Relaxed structures: Fd-3m PrMg2(111) on Fm-3m Cu(111)

3 cells of PrMg2(111) on 19 of Cu(111), with [11-2] along [2-53]; the film is strained by +3.4% and +3.4% in the plane and −3.5% along its normal. The learned potential PET-MAD placed the film on the substrate, for up to three pairs of terminations. DFT then relaxed up to 6 Å on each side of the interface, with the rest of the substrate held and the rest of the film rigid, and the same atoms of each slab alone.

The interface (114 Cu, 36 Mg and 18 Pr atoms), relaxed in r2SCAN+rVV10:
168
Lattice="-1.262 -10.929 0 8.8338 -6.5574 0 0 0 38.4" pbc="T T F"
Cu 5.048 -14.577 6.888
Cu 7.572 -14.577 6.888
Cu 1.262 -12.391 6.888
Cu 3.787 -12.391 6.888
Cu 6.31 -12.391 6.888
Cu 0.001 -10.205 6.888
Cu 2.525 -10.205 6.888
Cu 5.048 -10.205 6.888
Cu 7.572 -10.205 6.888
Cu 1.263 -8.019 6.888
Cu 3.787 -8.019 6.888
Cu 6.31 -8.019 6.888
Cu 0.001 -5.834 6.888
Cu 2.525 -5.834 6.888
Cu 5.048 -5.834 6.888
Cu 7.572 -5.834 6.888
Cu 1.263 -3.648 6.888
Cu 3.787 -3.648 6.888
Cu 0.001 -1.462 6.888
Cu 7.572 -16.034 8.916
Cu 3.786 -13.849 8.916
Cu 6.31 -13.849 8.916
Cu 0 -11.663 8.916
Cu 2.524 -11.663 8.916
Cu 5.048 -11.663 8.916
Cu 7.572 -11.663 8.916
Cu 1.262 -9.477 8.916
Cu 3.786 -9.477 8.916
Cu 6.31 -9.477 8.916
Cu 0 -7.291 8.916
Cu 2.524 -7.291 8.916
Cu 5.048 -7.291 8.916
Cu 7.572 -7.291 8.916
Cu 1.262 -5.106 8.916
Cu 3.786 -5.106 8.916
Cu 6.31 -5.106 8.916
Cu 0 -2.92 8.916
Cu 2.524 -2.92 8.916
Cu 6.315 -15.298 10.948
Cu 2.529 -13.113 10.948
Cu 5.053 -13.113 10.948
Cu 7.577 -13.113 10.948
Cu -1.257 -10.927 10.948
Cu 1.267 -10.927 10.948
Cu 3.791 -10.927 10.948
Cu 6.315 -10.927 10.948
Cu 0.005 -8.741 10.948
Cu 2.529 -8.741 10.948
Cu 5.053 -8.741 10.948
Cu 7.577 -8.741 10.948
Cu 1.267 -6.555 10.948
Cu 3.791 -6.555 10.948
Cu 6.315 -6.555 10.948
Cu 0.005 -4.369 10.948
Cu 2.529 -4.369 10.948
Cu 5.053 -4.369 10.948
Cu 1.267 -2.184 10.948
Cu 5.041 -14.589 13.006
Cu 7.579 -14.584 12.99
Cu 1.271 -12.38 13.015
Cu 3.786 -12.39 13.018
Cu 6.292 -12.405 12.976
Cu 0.017 -10.19 13.018
Cu 2.535 -10.204 13.021
Cu 5.047 -10.214 13.006
Cu 7.562 -10.202 12.961
Cu 1.29 -8.027 12.982
Cu 3.82 -8.033 13.005
Cu 6.326 -8.014 13.03
Cu 0.006 -5.837 12.961
Cu 2.553 -5.836 12.973
Cu 5.061 -5.84 13.04
Cu 7.58 -5.82 13.041
Cu 1.273 -3.627 12.958
Cu 3.794 -3.644 13.008
Cu 0.006 -1.426 12.985
Cu 7.535 -11.682 14.949
Cu 1.296 -5.08 14.933
Cu -0.023 -2.895 14.929
Cu 6.314 -13.887 15.008
Cu 6.292 -9.519 15.049
Cu 0.038 -7.318 14.978
Cu 2.573 -7.291 14.995
Cu 7.609 -16.037 15.113
Cu 3.779 -13.844 15.069
Cu 2.524 -11.658 15.091
Cu 5.057 -11.672 15.079
Cu 0.002 -11.639 15.064
Cu 1.277 -9.464 15.091
Cu 3.796 -9.499 15.084
Cu 5.064 -7.309 15.116
Cu 7.581 -7.273 15.103
Cu 3.777 -5.076 15.081
Cu 6.304 -5.107 15.127
Cu 2.513 -2.927 15.052
Cu -0.025 -4.401 16.826
Cu 7.664 -13.132 16.931
Cu 1.292 -6.471 16.906
Cu 7.526 -8.855 17.029
Cu 1.142 -2.22 16.994
Cu 5.121 -13.169 17.063
Cu 2.433 -13.119 17.106
Cu 1.237 -10.905 17.15
Cu 2.567 -8.665 17.098
Cu 3.747 -6.463 17.113
Cu 6.393 -15.303 17.153
Cu 3.83 -10.997 17.175
Cu 5.073 -8.845 17.176
Cu 6.289 -6.59 17.205
Cu 4.976 -4.325 17.183
Cu -1.254 -10.919 17.263
Cu 0.059 -8.713 17.302
Cu 6.351 -11.026 17.356
Cu 2.441 -4.325 17.374
Mg 6.878 -13.353 19.246
Mg 1.393 -7.175 19.249
Mg 0.065 -4.102 19.224
Mg 1.979 -1.635 19.25
Mg 3.851 -12.972 19.264
Mg 2.601 -10.012 19.28
Mg 7.655 -7.824 19.295
Mg 4.46 -7.511 19.297
Mg 6.346 -4.918 19.309
Pr 5.747 -10.401 20.649
Pr -0.557 -9.656 20.571
Pr 3.207 -4.564 20.669
Mg 2.371 -11.857 21.617
Mg 6.146 -6.762 21.632
Mg -0.167 -6.021 21.569
Pr 5.293 -14.053 22.271
Pr 2.759 -8.22 22.27
Pr 0.25 -2.384 22.26
Mg 7.185 -11.495 24.011
Mg 4.032 -11.137 24.009
Mg 0.875 -10.767 24.011
Mg 5.922 -8.579 24.009
Mg -0.388 -7.851 24.009
Mg 7.818 -6.036 24.009
Mg 4.661 -5.666 24.011
Mg 1.508 -5.308 24.009
Mg 3.398 -2.75 24.009
Pr 5.289 -14.05 25.726
Pr 2.765 -8.222 25.726
Pr 0.241 -2.393 25.726
Mg 5.712 -10.399 26.428
Mg -0.598 -9.671 26.428
Mg 3.188 -4.571 26.428
Pr 2.351 -11.861 27.135
Pr 6.137 -6.761 27.135
Pr -0.173 -6.032 27.135
Mg 6.755 -15.13 28.874
Mg 5.504 -12.236 28.867
Mg 7.409 -9.671 28.866
Mg 4.231 -9.301 28.874
Mg 1.099 -8.942 28.866
Mg 2.98 -6.407 28.867
Mg 4.885 -3.842 28.866
Mg 1.707 -3.472 28.874
Mg 0.456 -0.578 28.867
Pr 2.347 -11.859 30.575
Pr 6.133 -6.759 30.575
Pr -0.177 -6.03 30.575
Mg 5.285 -14.045 31.431
Mg 2.761 -8.216 31.431
Mg 0.237 -2.387 31.431
Pr 5.713 -10.405 31.728
Pr -0.597 -9.677 31.728
Pr 3.189 -4.577 31.728

The strained slab of Fd-3m PrMg2(111) alone (36 Mg and 18 Pr atoms), relaxed in r2SCAN+rVV10:
54
Lattice="-1.262 -10.929 0 8.8338 -6.5574 0 0 0 25.6" pbc="T T F"
Mg 7.008 -13.316 6.519
Mg 3.849 -12.952 6.523
Mg 2.589 -10.042 6.523
Mg 7.635 -7.852 6.523
Mg 4.484 -7.487 6.519
Mg 1.326 -7.123 6.523
Mg 6.375 -4.942 6.523
Mg 0.065 -4.213 6.523
Mg 1.961 -1.658 6.519
Pr 5.746 -10.403 8.327
Pr -0.564 -9.674 8.327
Pr 3.222 -4.574 8.327
Mg 2.376 -11.863 8.918
Mg 6.161 -6.763 8.918
Mg -0.148 -6.034 8.918
Pr 5.333 -14.043 9.405
Pr 2.809 -8.215 9.405
Pr 0.285 -2.386 9.405
Mg 4.064 -11.139 11.35
Mg 5.954 -8.582 11.35
Mg -0.356 -7.854 11.35
Mg 7.85 -6.039 11.35
Mg 1.54 -5.311 11.35
Mg 3.43 -2.753 11.35
Mg 7.217 -11.498 11.352
Mg 0.907 -10.77 11.352
Mg 4.693 -5.669 11.352
Pr 5.321 -14.053 13.067
Pr 2.797 -8.225 13.067
Pr 0.273 -2.396 13.067
Mg 5.744 -10.402 13.768
Mg -0.566 -9.674 13.768
Mg 3.22 -4.573 13.768
Pr 2.383 -11.864 14.475
Pr 6.169 -6.763 14.475
Pr -0.141 -6.035 14.475
Mg 6.787 -15.133 16.214
Mg 5.536 -12.239 16.207
Mg 7.441 -9.674 16.207
Mg 4.263 -9.304 16.214
Mg 1.131 -8.945 16.207
Mg 3.012 -6.41 16.207
Mg 4.917 -3.845 16.207
Mg 1.739 -3.475 16.214
Mg 0.488 -0.581 16.207
Pr 2.379 -11.862 17.915
Pr 6.165 -6.762 17.915
Pr -0.145 -6.033 17.915
Mg 5.317 -14.048 18.772
Mg 2.793 -8.219 18.772
Mg 0.269 -2.39 18.772
Pr 5.745 -10.408 19.068
Pr -0.565 -9.68 19.068
Pr 3.221 -4.58 19.068

The interface (114 Cu, 36 Mg and 18 Pr atoms), relaxed in r2SCAN+rVV10:
168
Lattice="-1.262 -10.929 0 8.8338 -6.5574 0 0 0 38.4" pbc="T T F"
Cu 5.048 -14.577 6.801
Cu 7.572 -14.577 6.801
Cu 1.262 -12.391 6.801
Cu 3.787 -12.391 6.801
Cu 6.31 -12.391 6.801
Cu 0.001 -10.205 6.801
Cu 2.525 -10.205 6.801
Cu 5.048 -10.205 6.801
Cu 7.572 -10.205 6.801
Cu 1.263 -8.019 6.801
Cu 3.787 -8.019 6.801
Cu 6.31 -8.019 6.801
Cu 0.001 -5.834 6.801
Cu 2.525 -5.834 6.801
Cu 5.048 -5.834 6.801
Cu 7.572 -5.834 6.801
Cu 1.263 -3.648 6.801
Cu 3.787 -3.648 6.801
Cu 0.001 -1.462 6.801
Cu 7.572 -16.034 8.828
Cu 3.786 -13.849 8.828
Cu 6.31 -13.849 8.828
Cu 0 -11.663 8.828
Cu 2.524 -11.663 8.828
Cu 5.048 -11.663 8.828
Cu 7.572 -11.663 8.828
Cu 1.262 -9.477 8.828
Cu 3.786 -9.477 8.828
Cu 6.31 -9.477 8.828
Cu 0 -7.291 8.828
Cu 2.524 -7.291 8.828
Cu 5.048 -7.291 8.828
Cu 7.572 -7.291 8.828
Cu 1.262 -5.106 8.828
Cu 3.786 -5.106 8.828
Cu 6.31 -5.106 8.828
Cu 0 -2.92 8.828
Cu 2.524 -2.92 8.828
Cu 6.315 -15.298 10.861
Cu 2.529 -13.113 10.861
Cu 5.053 -13.113 10.861
Cu 7.577 -13.113 10.861
Cu -1.257 -10.927 10.861
Cu 1.267 -10.927 10.861
Cu 3.791 -10.927 10.861
Cu 6.315 -10.927 10.861
Cu 0.005 -8.741 10.861
Cu 2.529 -8.741 10.861
Cu 5.053 -8.741 10.861
Cu 7.577 -8.741 10.861
Cu 1.267 -6.555 10.861
Cu 3.791 -6.555 10.861
Cu 6.315 -6.555 10.861
Cu 0.005 -4.369 10.861
Cu 2.529 -4.369 10.861
Cu 5.053 -4.369 10.861
Cu 1.267 -2.184 10.861
Cu 5.049 -14.574 12.908
Cu 7.577 -14.582 12.883
Cu 1.276 -12.389 12.924
Cu 3.794 -12.389 12.911
Cu 6.326 -12.38 12.931
Cu 0.011 -10.202 12.924
Cu 2.528 -10.204 12.928
Cu 5.049 -10.205 12.892
Cu 7.589 -10.213 12.924
Cu 1.272 -8.019 12.91
Cu 3.799 -8.02 12.904
Cu 6.323 -8.017 12.9
Cu 0 -5.83 12.92
Cu 2.536 -5.836 12.905
Cu 5.053 -5.829 12.917
Cu 7.575 -5.833 12.914
Cu 1.274 -3.634 12.892
Cu 3.788 -3.65 12.921
Cu 0.008 -1.458 12.908
Cu 6.339 -13.864 14.918
Cu 6.298 -9.497 14.907
Cu -0.04 -7.316 14.923
Cu 2.554 -7.312 14.941
Cu 5.062 -7.281 14.943
Cu 1.271 -5.061 14.901
Cu 0.026 -2.926 14.95
Cu 7.572 -16.018 14.953
Cu 3.767 -13.848 14.95
Cu -0.002 -11.67 14.953
Cu 2.544 -11.669 14.982
Cu 5.048 -11.634 14.951
Cu 1.262 -9.459 14.995
Cu 3.784 -9.48 14.963
Cu 7.574 -7.284 14.959
Cu 3.787 -5.12 14.982
Cu 6.3 -5.096 14.966
Cu 2.523 -2.92 14.983
Cu 7.581 -11.664 15.065
Cu 5.113 -13.127 16.838
Cu 1.204 -6.525 16.762
Cu 7.548 -8.841 16.881
Cu 5.086 -8.713 16.945
Cu 6.254 -15.314 17.027
Cu -1.227 -10.854 16.982
Cu 1.256 -10.946 16.96
Cu 6.31 -6.552 17.05
Cu 2.456 -13.122 17.082
Cu 3.762 -10.922 17.105
Cu 6.259 -10.926 17.138
Cu 2.546 -8.77 17.11
Cu 0.026 -8.733 17.147
Cu 3.8 -6.59 17.076
Cu 0.052 -4.359 17.14
Cu 2.541 -4.438 17.058
Cu 5.023 -4.331 17.054
Cu 1.219 -2.149 17.099
Cu 7.575 -13.128 17.201
Pr 7.969 -7.711 19.325
Pr 1.664 -6.968 19.324
Mg 7.237 -14.991 19.386
Pr 4.234 -12.84 19.358
Mg 4.544 -9.245 19.35
Mg 2.119 -3.297 19.364
Pr 7.61 -11.346 19.805
Pr 1.303 -10.632 19.778
Pr 5.074 -5.542 19.778
Mg 6.988 -16.761 22.024
Mg 5.766 -13.956 22.035
Mg 2.493 -13.562 22.049
Mg 4.444 -10.928 22.038
Mg 6.264 -8.471 22.029
Mg 3.223 -8.11 22.016
Mg 1.935 -5.089 22.02
Mg 0.706 -2.274 22.013
Mg -0.018 -7.742 22.059
Pr 7.6 -11.358 23.71
Pr 1.286 -10.629 23.716
Pr 5.067 -5.529 23.711
Mg 4.245 -12.802 24.435
Mg 8.031 -7.702 24.435
Mg 1.722 -6.973 24.435
Pr 7.195 -14.992 25.142
Pr 4.671 -9.163 25.142
Pr 2.147 -3.335 25.142
Mg 4.036 -14.625 26.857
Mg 5.932 -12.082 26.857
Mg 2.774 -11.712 26.859
Mg -0.378 -11.354 26.857
Mg 7.821 -9.525 26.857
Mg 1.512 -8.796 26.857
Mg 6.56 -6.612 26.859
Mg 3.408 -6.253 26.857
Mg 0.25 -5.883 26.859
Pr 7.183 -14.99 28.742
Pr 4.659 -9.161 28.742
Pr 2.135 -3.332 28.742
Mg 7.61 -11.35 29.285
Mg 1.3 -10.621 29.285
Mg 5.086 -5.521 29.285
Pr 4.242 -12.808 29.959
Pr 8.027 -7.708 29.959
Pr 1.718 -6.979 29.959
Mg 5.499 -15.727 31.679
Mg 7.396 -13.168 31.678
Mg 1.086 -12.439 31.678
Mg 6.136 -10.261 31.68
Mg 2.975 -9.898 31.679
Mg -0.173 -9.533 31.68
Mg 4.872 -7.339 31.678
Mg 3.612 -4.432 31.68
Mg 0.451 -4.07 31.679

The strained slab of Fd-3m PrMg2(111) alone (36 Mg and 18 Pr atoms), relaxed in r2SCAN+rVV10:
54
Lattice="-1.262 -10.929 0 8.8338 -6.5574 0 0 0 25.6" pbc="T T F"
Pr 4.226 -12.806 6.566
Pr 8.017 -7.702 6.566
Pr 1.701 -6.971 6.566
Mg 7.194 -14.978 6.829
Mg 4.67 -9.149 6.827
Mg 2.145 -3.321 6.83
Pr 7.595 -11.341 7.597
Pr 1.292 -10.613 7.6
Pr 5.074 -5.517 7.605
Mg 6.974 -16.783 9.391
Mg 5.729 -13.905 9.392
Mg 2.53 -13.536 9.388
Mg 4.45 -10.954 9.392
Mg 6.317 -8.437 9.388
Mg 3.203 -8.076 9.392
Mg 0.006 -7.707 9.388
Mg 1.925 -5.125 9.392
Mg 0.68 -2.248 9.392
Pr 7.606 -11.337 11.2
Pr 1.298 -10.608 11.198
Pr 5.083 -5.509 11.196
Mg 4.236 -12.798 11.831
Mg 8.022 -7.698 11.831
Mg 1.712 -6.969 11.831
Pr 7.186 -14.988 12.538
Pr 4.662 -9.159 12.538
Pr 2.138 -3.331 12.538
Mg 4.026 -14.621 14.253
Mg 5.922 -12.078 14.253
Mg 2.764 -11.708 14.254
Mg -0.388 -11.35 14.253
Mg 7.812 -9.521 14.253
Mg 1.502 -8.792 14.253
Mg 6.551 -6.608 14.254
Mg 3.398 -6.249 14.253
Mg 0.241 -5.879 14.254
Pr 7.173 -14.986 16.138
Pr 4.649 -9.157 16.138
Pr 2.125 -3.328 16.138
Mg 7.601 -11.346 16.68
Mg 1.291 -10.617 16.68
Mg 5.077 -5.517 16.68
Pr 4.232 -12.804 17.355
Pr 8.018 -7.704 17.355
Pr 1.708 -6.975 17.355
Mg 5.489 -15.723 19.075
Mg 7.387 -13.164 19.074
Mg 1.077 -12.435 19.074
Mg 6.127 -10.257 19.076
Mg 2.965 -9.894 19.075
Mg -0.183 -9.528 19.076
Mg 4.863 -7.335 19.074
Mg 3.603 -4.428 19.076
Mg 0.441 -4.066 19.075
